Relaxed structures from a DFT study of the 180° domain wall on (11-20) in wurtzite Al0.417Ga0.583N

They can include metastable forms and reference structures, such as a clean host or a free molecule. Learned potentials proposed many of the starting structures, and made any amorphous part.

The alloy with the wall at one place (Al50Ga70N120), relaxed in r2SCAN+rVV10:
240
Lattice="10.1982 0 -0.0012 0 10.8931 0.0006 -0.0031 2.7238 23.6795" pbc="T T T"
N 2.837 3.02 0.806
N 7.939 3.022 0.781
Ga 9.933 3.022 0.834
Al 2.279 4.79 0.84
Al 7.363 4.787 0.828
N 5.45 4.85 0.843
N 7.98 8.441 0.835
N 2.93 8.463 0.839
Al 4.838 8.453 0.844
Ga 9.95 8.474 0.848
N 5.43 10.213 0.84
Ga 7.404 10.245 0.835
N 0.307 10.299 0.824
Ga 2.291 10.253 0.825
Ga 4.824 3.044 0.852
N 0.371 4.82 0.874
N 8.02 5.694 2.339
N 0.324 2.047 2.383
Ga 2.263 2.09 2.39
N 5.42 2.099 2.42
Ga 7.364 2.088 2.367
N 2.931 5.697 2.35
Al 4.815 5.726 2.37
Al 9.91 5.72 2.371
N 0.343 7.492 2.395
Ga 2.286 7.528 2.392
N 5.387 7.528 2.394
Ga 7.342 7.514 2.383
N 2.873 11.151 2.421
Ga 4.81 11.158 2.394
N 8.043 11.168 2.4
Al 9.934 11.162 2.387
N 0.32 4.834 3.921
N 5.401 4.789 3.906
N 2.914 2.976 4.001
Al 4.809 2.997 3.96
N 7.987 2.997 3.96
Ga 9.924 2.989 3.965
Ga 2.271 4.808 3.955
Ga 7.355 4.82 3.954
Al 4.821 8.446 3.955
N 7.971 8.411 3.987
N 2.921 8.486 3.971
Ga 9.916 8.457 3.96
N 5.418 10.236 3.996
N 0.366 10.298 3.96
Al 2.273 10.264 3.974
Ga 7.366 10.255 3.978
N 0.387 2.048 5.529
Al 2.284 2.084 5.541
N 5.402 2.067 5.489
Ga 7.356 2.081 5.535
Ga 4.823 5.722 5.512
Ga 9.902 5.721 5.531
N 0.34 7.547 5.545
Ga 2.276 7.543 5.543
Al 7.359 7.538 5.536
N 5.463 7.555 5.489
N 2.911 11.188 5.501
Al 4.813 11.167 5.521
Al 9.934 11.171 5.523
N 2.878 5.701 5.566
N 7.947 5.746 5.566
N 8.038 11.154 5.567
N 2.833 2.998 7.115
Ga 4.796 2.994 7.091
N 7.985 3.042 7.096
Ga 9.935 2.982 7.106
N 0.382 4.814 7.109
Al 2.269 4.807 7.108
N 5.48 4.81 7.092
Al 7.37 4.82 7.106
N 2.879 8.443 7.149
Ga 4.828 8.463 7.089
N 7.951 8.467 7.066
Ga 9.906 8.465 7.123
N 0.309 10.312 7.104
Ga 2.259 10.279 7.101
N 5.481 10.297 7.056
Al 7.384 10.269 7.1
N 2.858 5.737 8.642
N 0.363 2.043 8.691
Al 2.26 2.093 8.68
N 5.436 2.092 8.674
Ga 7.376 2.086 8.668
Ga 4.813 5.728 8.665
N 7.961 5.692 8.672
Ga 9.914 5.735 8.682
Al 2.271 7.537 8.683
Ga 7.366 7.543 8.67
N 0.371 7.571 8.724
N 5.423 7.567 8.702
N 8.005 11.129 8.668
N 2.883 11.212 8.682
Ga 4.827 11.157 8.67
Al 9.91 11.162 8.679
N 7.988 3.042 10.237
Ga 2.25 4.803 10.245
N 5.49 4.806 10.237
Al 7.38 4.816 10.248
N 2.924 8.44 10.214
Al 4.816 8.457 10.244
N 8.04 8.486 10.232
N 5.488 10.214 10.248
N 0.299 10.256 10.24
Al 7.389 10.254 10.234
N 2.847 2.954 10.262
Ga 4.798 3.001 10.259
Ga 9.923 2.991 10.267
N 0.32 4.832 10.291
Al 9.926 8.457 10.267
Ga 2.247 10.263 10.255
N 8.024 11.163 11.739
N 0.344 2.047 11.836
Al 2.257 2.051 11.813
N 5.432 2.069 11.806
Ga 7.402 2.067 11.784
N 2.876 5.726 11.801
Ga 4.848 5.749 11.781
N 8.005 5.695 11.784
Al 9.922 5.757 11.804
N 0.289 7.537 11.81
Ga 2.288 7.53 11.796
Ga 7.403 7.511 11.769
N 5.422 7.56 11.757
N 2.84 11.178 11.845
Ga 4.829 11.167 11.796
Al 9.934 11.183 11.78
Al 8.101 4.789 13.441
N 10.022 4.779 13.421
Al 0.44 8.476 13.445
N 10.058 10.239 13.407
Al 0.431 3.016 13.454
N 2.35 2.958 13.473
Ga 5.52 3.009 13.493
N 7.494 3.041 13.458
Ga 2.954 4.773 13.486
N 4.917 4.802 13.459
N 2.352 8.481 13.498
Ga 5.494 8.47 13.47
N 7.459 8.451 13.459
Al 2.966 10.244 13.481
Ga 8.07 10.247 13.454
N 4.872 10.269 13.517
Al 2.992 2.083 15.007
Ga 8.084 2.094 15.02
N 10.024 2.11 14.98
Ga 0.449 5.721 14.994
Ga 5.539 5.717 15.017
N 7.484 5.695 14.965
Al 2.972 7.543 15.006
N 4.859 7.525 15.02
Ga 8.102 7.527 15.007
N 10.038 7.558 14.963
Ga 0.467 11.176 14.981
N 2.416 11.179 15.02
Al 5.504 11.179 15.021
N 7.396 11.176 15
N 4.89 2.07 15.057
N 2.392 5.75 15.052
N 2.398 3.018 16.544
Ga 0.449 3.003 16.592
Al 5.522 2.986 16.59
N 7.424 2.977 16.631
Al 2.986 4.813 16.584
N 4.886 4.763 16.588
Ga 8.087 4.805 16.585
N 10.027 4.841 16.608
Ga 0.449 8.445 16.583
N 7.48 8.416 16.618
N 2.4 8.477 16.551
Ga 5.529 8.458 16.588
Al 3.003 10.266 16.571
N 4.908 10.305 16.592
Ga 8.065 10.266 16.586
N 10.003 10.27 16.559
Ga 2.994 2.09 18.15
N 2.33 5.697 18.118
Ga 5.54 5.713 18.149
N 2.371 11.144 18.109
Al 5.542 11.173 18.147
N 4.944 12.96 18.129
N 9.973 2.109 18.185
Al 0.436 5.726 18.153
N 7.484 5.767 18.16
Ga 2.966 7.536 18.159
N 4.903 7.535 18.166
Al 8.105 7.544 18.165
N 10.012 7.517 18.184
Ga 0.427 11.171 18.152
N 7.445 11.189 18.187
Al 8.07 12.975 18.165
Al 0.42 2.995 19.727
N 2.319 2.966 19.75
Ga 5.548 2.984 19.726
N 7.497 2.957 19.734
Ga 2.966 4.806 19.728
N 4.912 4.809 19.732
Ga 8.106 4.803 19.726
N 10.06 4.795 19.685
Al 0.428 8.443 19.721
Ga 5.551 8.452 19.736
N 7.501 8.471 19.694
N 9.982 10.219 19.718
Ga 2.989 10.255 19.718
N 4.933 10.286 19.691
Al 8.082 10.27 19.713
N 2.326 8.423 19.774
Ga 0.454 5.716 21.297
Ga 5.532 5.736 21.315
N 7.474 5.703 21.327
N 2.397 5.751 21.336
Al 2.991 7.536 21.315
Ga 8.092 7.534 21.299
N 10.027 7.546 21.266
N 4.885 7.569 21.34
Ga 0.431 11.187 21.284
N 2.375 11.213 21.296
Ga 5.546 11.178 21.306
N 7.498 11.203 21.253
Al 2.96 12.999 21.304
N 4.844 12.979 21.297
Al 8.1 12.99 21.304
N 9.992 13.027 21.298
Al 0.418 3.024 22.84
N 2.332 3.046 22.805
Ga 5.501 3.019 22.843
N 7.485 3.024 22.813
Al 8.079 4.786 22.845
N 9.985 4.771 22.835
Ga 0.436 8.462 22.842
Ga 2.983 10.23 22.837
Ga 8.053 10.23 22.825
N 10.029 10.256 22.844
Al 2.959 4.801 22.854
N 4.861 4.806 22.856
N 2.417 8.41 22.866
N 7.434 8.431 22.864
Al 5.526 8.471 22.86
N 4.975 10.241 22.891

The alloy with the wall at one place (Al50Ga70N120), relaxed in r2SCAN+rVV10:
240
Lattice="10.1982 0 0 0 10.8931 0.0005 -0.0004 2.7235 23.6793" pbc="T T T"
N 2.844 2.961 0.817
Ga 4.825 3.006 0.843
Al 9.928 3.015 0.839
N 0.283 4.785 0.781
Ga 2.261 4.775 0.835
N 5.479 4.79 0.84
Al 7.39 4.784 0.826
N 2.844 8.477 0.849
Ga 4.822 8.482 0.838
N 8.048 8.452 0.848
Al 9.954 8.465 0.816
N 0.355 10.225 0.792
Al 2.268 10.249 0.833
Ga 7.4 10.236 0.841
N 8.013 3.036 0.855
N 5.421 10.286 0.871
N 0.37 7.552 2.34
N 2.88 0.282 2.369
Al 4.783 0.284 2.382
N 8.012 0.284 2.393
Ga 9.946 0.283 2.359
N 0.383 2.118 2.356
Al 2.275 2.083 2.37
N 5.4 2.06 2.42
Ga 7.349 2.094 2.394
N 2.847 5.746 2.403
Ga 4.795 5.71 2.38
N 7.979 5.696 2.351
Ga 9.919 5.724 2.366
Al 2.256 7.542 2.365
N 5.437 7.528 2.384
Ga 7.371 7.526 2.385
N 2.9 3.018 3.907
Al 2.264 4.806 3.942
Ga 9.923 8.446 3.949
N 2.847 8.459 3.915
Al 2.29 10.266 3.933
N 5.391 10.304 3.942
Al 4.804 2.981 3.959
N 7.976 2.974 4.006
Ga 9.921 3.005 3.96
N 0.368 4.841 3.981
N 5.416 4.759 3.953
Ga 7.361 4.811 3.963
N 7.974 8.432 3.991
Ga 4.8 8.455 3.962
N 0.397 10.268 3.951
Ga 7.343 10.263 3.964
Ga 2.276 2.084 5.511
N 5.448 2.071 5.488
Al 7.357 2.084 5.543
N 2.868 5.698 5.487
Ga 4.81 5.719 5.52
Al 9.915 5.719 5.519
N 8.019 5.764 5.526
Ga 2.242 7.535 5.518
N 5.489 7.535 5.527
Al 7.387 7.542 5.542
N 2.932 11.143 5.478
Al 4.829 11.175 5.517
Ga 9.9 11.165 5.518
N 0.333 2.101 5.565
N 0.295 7.513 5.561
N 7.95 11.187 5.558
N 2.878 2.971 7.13
Ga 4.821 2.985 7.092
N 8.005 2.951 7.093
Al 9.908 2.994 7.101
N 0.29 4.785 7.052
Ga 2.244 4.805 7.095
N 5.437 4.817 7.103
Ga 7.384 4.803 7.096
N 2.875 8.417 7.128
Al 9.901 8.437 7.095
Ga 4.817 8.454 7.099
N 7.997 8.472 7.078
N 0.316 10.216 7.091
Ga 2.262 10.26 7.076
N 5.467 10.284 7.056
Al 7.365 10.26 7.091
N 0.366 7.548 8.63
N 7.949 11.19 8.634
N 0.351 2.131 8.667
Al 2.247 2.101 8.68
N 5.51 2.087 8.669
Al 7.391 2.098 8.667
N 2.846 5.739 8.697
Ga 4.795 5.733 8.685
N 7.981 5.712 8.704
Ga 9.918 5.718 8.665
Al 2.259 7.528 8.677
Ga 7.354 7.538 8.676
N 5.418 7.566 8.717
N 2.876 11.223 8.651
Ga 4.822 11.174 8.67
Ga 9.899 11.187 8.657
N 2.86 3.03 10.188
Ga 4.845 3.018 10.211
N 8.019 3.037 10.169
Al 9.932 3.024 10.211
N 0.367 4.768 10.21
Al 2.271 4.792 10.216
N 5.484 4.806 10.22
Al 7.388 4.791 10.223
N 2.884 8.406 10.208
Al 4.798 8.471 10.233
Ga 9.935 8.46 10.209
Ga 2.297 10.224 10.193
Ga 7.364 10.236 10.207
N 0.322 10.262 10.211
N 7.963 8.435 10.26
N 5.372 10.234 10.263
N 2.414 5.743 11.841
N 7.518 5.747 11.843
N 4.921 2.04 11.884
Ga 2.949 2.075 11.886
Ga 8.064 2.084 11.872
N 10.05 2.132 11.877
Ga 0.423 5.742 11.888
Ga 5.529 5.772 11.897
Al 2.98 7.512 11.874
Al 8.086 7.511 11.892
N 9.994 7.541 11.924
N 4.892 7.577 11.89
Ga 0.407 11.199 11.898
N 2.376 11.161 11.881
Al 5.514 11.176 11.893
N 7.422 11.19 11.891
Al 0.442 2.993 13.436
Ga 5.523 2.987 13.442
N 7.457 3.001 13.444
Ga 2.989 4.807 13.426
Ga 8.092 4.821 13.429
N 10.034 4.767 13.439
Al 0.445 8.443 13.422
N 2.335 8.421 13.392
Al 5.538 8.449 13.417
N 7.422 8.416 13.395
Ga 3.012 10.244 13.436
Ga 8.067 10.244 13.438
N 10.011 10.216 13.442
N 4.966 10.252 13.444
N 2.334 2.98 13.474
N 4.929 4.826 13.462
Al 2.982 2.099 15.019
N 4.886 2.063 15.043
Ga 8.086 2.081 15.03
N 10.036 2.132 15.01
Ga 0.45 5.716 15.013
N 2.39 5.699 15.045
Al 5.524 5.718 15.01
N 7.417 5.72 15.014
Ga 3.001 7.532 14.998
N 4.955 7.518 14.958
Ga 8.081 7.541 15.008
N 10.031 7.552 14.967
N 7.43 11.143 15.046
Ga 0.439 11.175 15.013
N 2.384 11.202 15.011
Al 5.531 11.174 15.002
N 2.341 3.023 16.543
N 4.894 4.787 16.531
N 4.938 10.277 16.543
Al 0.441 2.998 16.58
Al 5.52 2.999 16.562
N 7.417 2.98 16.624
Al 2.99 4.804 16.585
Ga 8.078 4.808 16.587
N 10.024 4.776 16.585
Ga 0.431 8.447 16.58
N 2.379 8.425 16.604
Ga 5.551 8.443 16.562
N 7.503 8.468 16.625
Ga 2.998 10.262 16.589
Al 8.073 10.266 16.587
N 9.967 10.271 16.589
Ga 2.975 2.112 18.148
N 4.919 2.122 18.111
N 9.998 2.146 18.147
Ga 5.518 5.712 18.135
Al 2.984 7.53 18.148
N 4.872 7.543 18.138
Ga 5.544 11.182 18.146
N 7.5 11.196 18.125
Al 8.091 2.098 18.152
Ga 0.459 5.712 18.161
N 2.422 5.721 18.151
N 7.467 5.765 18.159
Al 8.085 7.543 18.163
N 9.975 7.529 18.161
Ga 0.429 11.19 18.164
N 2.378 11.161 18.188
Al 0.42 2.989 19.73
N 2.317 3.045 19.719
Ga 5.551 2.992 19.717
N 7.506 2.957 19.729
Al 2.972 4.813 19.72
N 4.87 4.803 19.719
Ga 8.098 4.812 19.725
N 10.038 4.778 19.743
N 7.496 8.412 19.733
Ga 0.442 8.452 19.735
N 2.395 8.462 19.678
Ga 5.541 8.457 19.711
Al 2.984 10.26 19.724
Ga 8.086 10.266 19.724
N 4.89 10.291 19.751
N 10.025 10.293 19.773
N 2.318 11.159 21.246
Ga 0.448 5.719 21.33
N 2.392 5.682 21.295
Ga 5.539 5.719 21.294
N 7.48 5.761 21.303
Ga 2.982 7.527 21.286
N 4.912 7.539 21.293
Al 8.098 7.538 21.304
N 9.988 7.547 21.333
Al 0.434 11.184 21.317
Al 5.535 11.172 21.293
N 7.427 11.213 21.299
N 4.906 12.934 21.283
Ga 2.967 12.987 21.291
Al 8.109 12.976 21.296
N 10.015 12.98 21.301
Al 0.438 3.006 22.842
Ga 5.507 3.007 22.831
N 7.486 2.982 22.81
Al 2.963 4.778 22.843
N 4.869 4.792 22.831
Al 0.41 8.474 22.845
N 2.317 8.453 22.828
Ga 5.528 8.478 22.841
Ga 8.081 10.236 22.834
Ga 2.936 10.251 22.83
N 4.924 10.282 22.817
N 10.074 10.261 22.85
N 2.356 3.019 22.872
Ga 8.081 4.787 22.853
N 10.062 4.772 22.907
N 7.514 8.414 22.852

The alloy with the wall at one place (Al50Ga70N120), relaxed in r2SCAN+rVV10:
240
Lattice="10.1982 0 0 0 10.8931 0 -0.0005 2.7246 23.6792" pbc="T T T"
N 2.845 2.959 0.815
Ga 4.826 3.005 0.841
Al 9.928 3.014 0.838
N 0.284 4.784 0.779
Ga 2.261 4.773 0.833
N 5.48 4.789 0.838
Al 7.391 4.783 0.824
N 2.845 8.476 0.848
Ga 4.823 8.481 0.836
N 8.049 8.451 0.846
Al 9.955 8.464 0.815
N 0.356 10.223 0.79
Al 2.269 10.248 0.832
Ga 7.401 10.235 0.839
N 8.014 3.035 0.853
N 5.422 10.284 0.869
N 7.979 5.695 2.349
N 0.371 7.55 2.338
N 2.881 0.281 2.369
Al 4.784 0.283 2.38
N 8.013 0.283 2.391
Ga 9.947 0.282 2.358
N 0.384 2.117 2.354
Al 2.275 2.082 2.369
N 5.401 2.059 2.418
Ga 7.35 2.093 2.392
N 2.847 5.745 2.401
Ga 4.795 5.709 2.378
Ga 9.919 5.723 2.364
Al 2.257 7.54 2.364
N 5.437 7.527 2.382
Ga 7.372 7.525 2.383
N 2.9 3.017 3.907
Al 2.264 4.804 3.942
Ga 9.924 8.445 3.947
N 2.848 8.458 3.914
N 0.397 10.267 3.95
Al 2.291 10.265 3.935
N 5.392 10.303 3.94
Al 4.805 2.979 3.957
N 7.976 2.974 4.005
Ga 9.922 3.003 3.959
N 0.368 4.84 3.979
N 5.417 4.758 3.951
Ga 7.361 4.811 3.962
N 7.974 8.431 3.989
Ga 4.801 8.454 3.96
Ga 7.344 10.263 3.963
Ga 2.274 2.081 5.51
N 5.448 2.071 5.486
Al 7.357 2.083 5.54
N 2.867 5.696 5.487
Ga 4.809 5.72 5.514
Al 9.913 5.72 5.514
N 8.018 5.763 5.525
Ga 2.241 7.533 5.516
N 5.488 7.535 5.525
Al 7.386 7.541 5.537
N 2.933 11.141 5.481
Al 4.83 11.175 5.512
Ga 9.902 11.165 5.515
N 0.332 2.102 5.564
N 0.294 7.514 5.559
N 7.951 11.186 5.557
N 0.292 4.779 7.046
N 5.473 10.275 7.047
N 2.878 2.973 7.13
Ga 4.813 2.988 7.091
N 8.008 2.956 7.091
Al 9.903 2.994 7.104
Ga 2.241 4.801 7.098
N 5.439 4.812 7.099
Ga 7.38 4.8 7.098
N 2.881 8.418 7.127
Al 9.899 8.441 7.095
Ga 4.816 8.454 7.102
N 8.001 8.476 7.073
N 0.328 10.211 7.087
Ga 2.27 10.256 7.09
Al 7.367 10.261 7.097
N 0.343 2.127 8.643
N 5.495 2.084 8.633
Al 7.392 2.076 8.636
Ga 9.94 5.735 8.627
Ga 4.814 5.755 8.647
N 0.348 7.542 8.601
Al 2.258 7.506 8.645
Ga 7.385 7.523 8.647
N 2.876 11.219 8.648
Ga 4.863 11.188 8.639
N 7.946 11.193 8.614
Ga 9.93 11.207 8.622
Al 2.259 2.078 8.654
N 2.823 5.738 8.677
N 7.963 5.713 8.683
N 5.407 7.56 8.695
Al 0.437 3.023 10.309
N 2.349 3.036 10.28
Ga 5.536 3.024 10.321
N 7.521 3.03 10.263
Al 2.959 4.792 10.306
N 4.862 4.799 10.332
Al 8.1 4.79 10.312
N 10.007 4.768 10.312
N 2.392 8.397 10.298
Ga 0.405 8.458 10.317
Al 5.524 8.467 10.337
Ga 2.973 10.214 10.306
N 4.957 10.235 10.336
Ga 8.031 10.243 10.311
N 10.005 10.26 10.304
N 7.435 8.435 10.361
Ga 2.984 2.098 11.846
Ga 8.108 2.097 11.844
N 2.394 5.743 11.828
N 7.496 5.739 11.816
Al 2.994 7.529 11.844
N 4.924 2.043 11.861
N 10.057 2.129 11.863
Ga 0.448 5.724 11.855
Ga 5.545 5.745 11.859
Al 8.079 7.529 11.86
N 9.968 7.546 11.894
N 4.885 7.58 11.867
Ga 0.439 11.175 11.863
N 2.37 11.162 11.859
Al 5.531 11.158 11.863
N 7.417 11.188 11.869
Al 0.449 2.991 13.442
Ga 5.53 2.984 13.449
N 7.468 2.991 13.439
Ga 2.991 4.807 13.432
Ga 8.092 4.819 13.43
N 10.04 4.77 13.433
Al 0.437 8.438 13.422
N 2.336 8.416 13.388
Al 5.533 8.444 13.422
N 7.424 8.41 13.397
Ga 3.009 10.246 13.439
Ga 8.068 10.245 13.44
N 10.019 10.219 13.437
N 4.969 10.255 13.438
N 2.346 2.972 13.466
N 4.937 4.827 13.459
Al 2.985 2.098 15.014
N 4.89 2.06 15.042
Ga 8.089 2.081 15.028
N 10.041 2.129 15.01
Ga 0.45 5.711 15.009
N 2.391 5.698 15.045
Al 5.525 5.715 15.007
N 7.419 5.718 15.011
Ga 2.998 7.532 14.994
N 4.953 7.515 14.958
Ga 8.08 7.54 15.006
N 10.03 7.548 14.964
N 7.433 11.141 15.044
Ga 0.44 11.172 15.008
N 2.386 11.202 15.01
Al 5.534 11.171 14.998
N 2.345 3.021 16.541
N 4.896 4.785 16.53
N 4.94 10.275 16.54
Al 0.444 2.997 16.58
Al 5.523 2.998 16.561
N 7.419 2.977 16.623
Al 2.993 4.802 16.585
Ga 8.08 4.805 16.586
N 10.026 4.773 16.584
Ga 0.432 8.445 16.577
N 2.38 8.423 16.603
Ga 5.552 8.441 16.561
N 7.504 8.465 16.624
Ga 2.999 10.26 16.588
Al 8.075 10.263 16.586
N 9.968 10.269 16.587
Ga 2.977 2.11 18.146
N 4.921 2.12 18.109
N 10 2.144 18.146
N 2.424 5.72 18.149
Ga 5.52 5.71 18.133
Al 2.985 7.529 18.146
N 4.873 7.541 18.137
Ga 5.546 11.18 18.144
N 7.502 11.194 18.123
Al 8.093 2.096 18.15
Ga 0.461 5.71 18.159
N 7.468 5.763 18.157
Al 8.087 7.541 18.162
N 9.977 7.527 18.159
Ga 0.43 11.188 18.162
N 2.38 11.159 18.186
Al 0.422 2.987 19.729
N 2.318 3.043 19.717
Ga 5.553 2.99 19.715
N 7.508 2.955 19.728
Al 2.974 4.811 19.719
N 4.871 4.802 19.718
Ga 8.099 4.811 19.724
N 10.039 4.776 19.742
N 7.497 8.41 19.732
Ga 0.443 8.45 19.732
N 2.396 8.46 19.677
Ga 5.542 8.455 19.709
Al 2.986 10.258 19.722
N 4.891 10.289 19.749
Ga 8.088 10.264 19.723
N 10.026 10.291 19.772
N 2.319 11.158 21.244
Ga 0.449 5.718 21.329
N 2.393 5.68 21.293
Ga 5.54 5.718 21.292
N 7.481 5.76 21.302
Ga 2.983 7.525 21.285
N 4.913 7.537 21.291
Al 8.099 7.536 21.303
N 9.989 7.546 21.331
Al 0.435 11.183 21.315
Al 5.536 11.171 21.292
N 7.429 11.212 21.297
N 4.907 12.933 21.281
Ga 2.968 12.985 21.289
Al 8.11 12.974 21.294
N 10.016 12.979 21.3
Al 0.439 3.004 22.841
Ga 5.508 3.006 22.829
N 7.487 2.98 22.808
Al 2.963 4.776 22.841
N 4.87 4.79 22.829
N 7.515 8.412 22.85
Al 0.411 8.473 22.843
N 2.318 8.451 22.826
Ga 5.529 8.477 22.839
Ga 2.937 10.249 22.829
Ga 8.082 10.234 22.832
N 4.925 10.28 22.815
N 10.075 10.26 22.848
N 2.357 3.017 22.871
Ga 8.082 4.785 22.851
N 10.063 4.77 22.905

The alloy with the wall at one place (Al50Ga70N120), relaxed in r2SCAN+rVV10:
240
Lattice="10.1982 0 0 0 10.8931 0 -0.0005 2.7246 23.6792" pbc="T T T"
N 2.852 2.961 0.821
Ga 4.833 3.006 0.847
Al 9.935 3.015 0.844
N 0.29 4.785 0.785
Ga 2.268 4.774 0.84
N 5.487 4.79 0.845
Al 7.398 4.784 0.831
Ga 4.83 8.481 0.842
Al 9.962 8.464 0.821
N 0.363 10.224 0.797
Al 2.275 10.249 0.838
Ga 7.408 10.236 0.846
N 8.021 3.036 0.86
N 2.852 8.477 0.854
N 8.055 8.452 0.852
N 5.429 10.285 0.876
N 0.378 7.551 2.344
N 2.888 0.282 2.374
Al 4.791 0.283 2.387
N 8.02 0.284 2.398
Ga 9.954 0.283 2.365
N 0.391 2.118 2.361
Al 2.283 2.083 2.375
N 5.408 2.06 2.424
Ga 7.357 2.094 2.399
N 2.855 5.746 2.408
Ga 4.803 5.71 2.385
N 7.987 5.695 2.356
Ga 9.927 5.723 2.371
Al 2.264 7.541 2.37
N 5.445 7.528 2.388
Ga 7.379 7.525 2.389
N 2.908 3.018 3.911
Al 2.273 4.806 3.947
N 2.855 8.459 3.92
Al 2.298 10.265 3.939
N 5.4 10.303 3.947
Al 4.813 2.981 3.964
N 7.984 2.973 4.011
Ga 9.93 3.004 3.965
N 0.377 4.841 3.985
N 5.425 4.759 3.958
Ga 7.369 4.81 3.968
N 7.983 8.431 3.996
Ga 9.932 8.445 3.954
Ga 4.809 8.454 3.966
N 0.405 10.268 3.956
Ga 7.351 10.262 3.969
Ga 2.284 2.084 5.514
N 5.457 2.07 5.492
Al 7.365 2.082 5.547
N 2.877 5.698 5.492
Ga 4.819 5.719 5.523
Al 9.923 5.72 5.523
N 8.027 5.763 5.53
Ga 2.25 7.535 5.524
N 5.498 7.535 5.529
Al 7.396 7.542 5.546
N 2.94 11.143 5.483
Al 4.838 11.175 5.521
Ga 9.909 11.165 5.524
N 0.342 2.101 5.57
N 0.304 7.514 5.566
N 7.958 11.186 5.564
N 8.014 2.95 7.097
N 2.887 2.973 7.131
Ga 4.832 2.982 7.098
Al 9.917 2.993 7.107
N 0.3 4.785 7.056
Ga 2.254 4.808 7.101
N 5.447 4.814 7.106
Ga 7.394 4.802 7.101
N 2.886 8.419 7.134
Al 9.913 8.436 7.103
Ga 4.829 8.452 7.104
N 8.008 8.471 7.082
N 0.326 10.216 7.096
Ga 2.272 10.262 7.085
N 5.477 10.283 7.06
Al 7.376 10.261 7.101
N 0.373 7.555 8.638
N 7.956 11.183 8.645
N 0.353 2.135 8.674
Al 2.254 2.102 8.672
N 5.512 2.092 8.677
Al 7.399 2.096 8.667
N 2.853 5.738 8.704
Ga 4.811 5.727 8.685
N 7.987 5.703 8.709
Ga 9.931 5.718 8.663
Al 2.273 7.534 8.681
Ga 7.369 7.538 8.675
N 5.426 7.567 8.718
N 2.88 11.219 8.661
Ga 4.831 11.172 8.668
Ga 9.911 11.182 8.662
N 2.872 3.032 10.201
Ga 4.819 2.997 10.245
N 8.03 3.025 10.199
Al 9.927 3.005 10.244
N 0.382 4.771 10.236
Al 2.267 4.816 10.247
N 2.911 8.4 10.243
Ga 9.921 8.441 10.249
Ga 2.29 10.245 10.238
Ga 7.347 10.248 10.246
N 0.356 10.263 10.238
N 5.502 4.804 10.251
Al 7.389 4.804 10.252
Al 4.805 8.447 10.264
N 7.986 8.426 10.287
N 5.399 10.231 10.279
N 5.414 2.037 11.797
N 0.306 2.132 11.801
Ga 2.296 2.079 11.783
Ga 7.395 2.076 11.767
N 2.86 5.739 11.766
N 7.961 5.749 11.765
Ga 9.952 5.742 11.78
Ga 4.85 5.757 11.789
N 0.38 7.54 11.814
Al 2.287 7.51 11.782
Al 7.359 7.506 11.792
N 5.441 7.575 11.791
N 2.935 11.18 11.789
Al 4.838 11.17 11.807
N 7.986 11.169 11.799
Ga 9.952 11.2 11.797
N 2.37 8.432 13.431
N 7.446 8.419 13.435
Al 0.434 3.012 13.466
N 2.348 2.981 13.503
Ga 5.491 3.004 13.478
N 7.461 2.994 13.466
Ga 2.952 4.79 13.466
N 4.926 4.823 13.483
Ga 8.056 4.797 13.462
N 10.034 4.766 13.453
Al 0.458 8.46 13.452
Al 5.542 8.472 13.451
Ga 2.988 10.234 13.479
Ga 8.061 10.219 13.482
N 10.046 10.211 13.464
N 4.983 10.251 13.458
Al 2.988 2.097 15.025
Ga 8.091 2.079 15.029
N 10.036 2.129 15.016
Ga 0.447 5.716 15.006
Al 5.526 5.719 15.006
N 7.414 5.724 15.024
Ga 3.014 7.53 15.007
N 4.959 7.516 14.961
Ga 8.094 7.535 15.013
N 10.035 7.549 14.966
Ga 0.445 11.179 15.012
N 2.384 11.21 15.025
Al 5.539 11.174 14.996
N 4.885 2.056 15.054
N 2.383 5.708 15.059
N 7.433 11.146 15.056
N 4.897 4.787 16.534
N 4.945 10.277 16.544
Al 0.445 2.999 16.586
N 2.345 3.023 16.55
Al 5.525 3 16.569
N 7.421 2.977 16.629
Al 2.994 4.804 16.594
Ga 8.082 4.804 16.595
N 10.027 4.776 16.587
Ga 0.438 8.448 16.584
N 2.385 8.425 16.613
Ga 5.561 8.443 16.568
N 7.511 8.466 16.631
Ga 3.006 10.26 16.599
Al 8.081 10.264 16.596
N 9.973 10.271 16.593
N 4.924 2.121 18.116
Ga 5.523 5.711 18.137
N 4.877 7.542 18.142
Ga 5.55 11.182 18.149
N 7.506 11.196 18.131
Ga 2.98 2.112 18.154
Al 8.096 2.097 18.156
N 10.003 2.146 18.152
Ga 0.464 5.711 18.163
N 2.427 5.722 18.157
N 7.472 5.764 18.164
Al 2.989 7.53 18.155
Al 8.091 7.542 18.168
N 9.981 7.528 18.164
Ga 0.435 11.189 18.169
N 2.384 11.161 18.194
Al 0.426 2.989 19.735
N 2.322 3.044 19.725
Ga 5.557 2.991 19.722
N 7.512 2.956 19.734
Al 2.978 4.813 19.726
N 4.876 4.803 19.724
Ga 8.104 4.812 19.73
N 10.044 4.778 19.747
N 7.502 8.411 19.739
Ga 0.449 8.452 19.738
N 2.401 8.462 19.685
Ga 5.548 8.456 19.715
Al 2.991 10.26 19.73
Ga 8.093 10.265 19.73
N 4.896 10.29 19.755
N 10.031 10.292 19.778
Ga 0.454 5.718 21.335
N 2.398 5.682 21.3
Ga 5.545 5.719 21.298
N 7.487 5.761 21.308
Ga 2.989 7.526 21.292
N 4.919 7.538 21.297
Al 8.105 7.537 21.309
N 9.995 7.547 21.337
Al 0.441 11.184 21.322
N 2.325 11.159 21.251
Al 5.542 11.172 21.298
N 7.434 11.213 21.304
N 4.912 12.934 21.288
Ga 2.973 12.987 21.296
Al 8.115 12.975 21.301
N 10.022 12.98 21.306
Al 0.445 3.005 22.847
Ga 5.514 3.007 22.835
N 7.493 2.981 22.815
Al 2.97 4.778 22.848
N 4.876 4.791 22.836
Al 0.417 8.474 22.85
N 2.324 8.453 22.834
Ga 5.535 8.478 22.846
Ga 8.089 10.236 22.839
Ga 2.943 10.251 22.835
N 4.931 10.281 22.821
N 2.363 3.018 22.878
Ga 8.088 4.787 22.858
N 10.068 4.771 22.911
N 7.521 8.413 22.856
N 10.081 10.261 22.855
